Relaxed crystal structures

Ni3Os2O8 (P1), relaxed in r2SCAN+U:
{"group": "P1", "cell": {"a": 5.099, "b": 5.783, "c": 5.466, "alpha": 107.57, "beta": 117.59, "gamma": 90.21}, "sites": [["Ni", "1a", 0.975, 0.9875, 0.95], ["Ni", "1a", 0.2726, 0.1009, 0.546], ["Ni", "1a", 0.0604, 0.4925, 0.0779], ["Os", "1a", 0.7527, 0.3619, 0.4746], ["Os", "1a", 0.5157, 0.7371, 0.9967], ["O", "1a", 0.9817, 0.2884, 0.2746], ["O", "1a", 0.5088, 0.546, 0.2415], ["O", "1a", 0.9484, 0.8102, 0.2257], ["O", "1a", 0.4585, 0.0482, 0.2417], ["O", "1a", 0.5746, 0.43, 0.7479], ["O", "1a", 0.0654, 0.6584, 0.764], ["O", "1a", 0.5354, 0.9041, 0.7578], ["O", "1a", 0.0241, 0.1979, 0.7419]]}

Ni3IrO6 (R-3), relaxed in r2SCAN+U:
{"group": "R-3", "cell": {"a": 5.088, "c": 13.782}, "sites": [["Ir", "3a", 0, 0, 0], ["Ni", "6c", 0, 0, 0.1957], ["Ni", "3b", 0, 0, 0.5], ["O", "18f", 0.2922, 0.9848, 0.0869]]}

NiIrO3 (P-1), relaxed in r2SCAN+U:
{"group": "P-1", "cell": {"a": 4.924, "b": 4.931, "c": 5.472, "alpha": 65.64, "beta": 64.82, "gamma": 64.44}, "sites": [["Ni", "2i", 0.1475, 0.1417, 0.0687], ["Ir", "2i", 0.3513, 0.3525, 0.4786], ["O", "2i", 0.0659, 0.4283, 0.2739], ["O", "2i", 0.2566, 0.9527, 0.7253], ["O", "2i", 0.448, 0.7529, 0.2262]]}
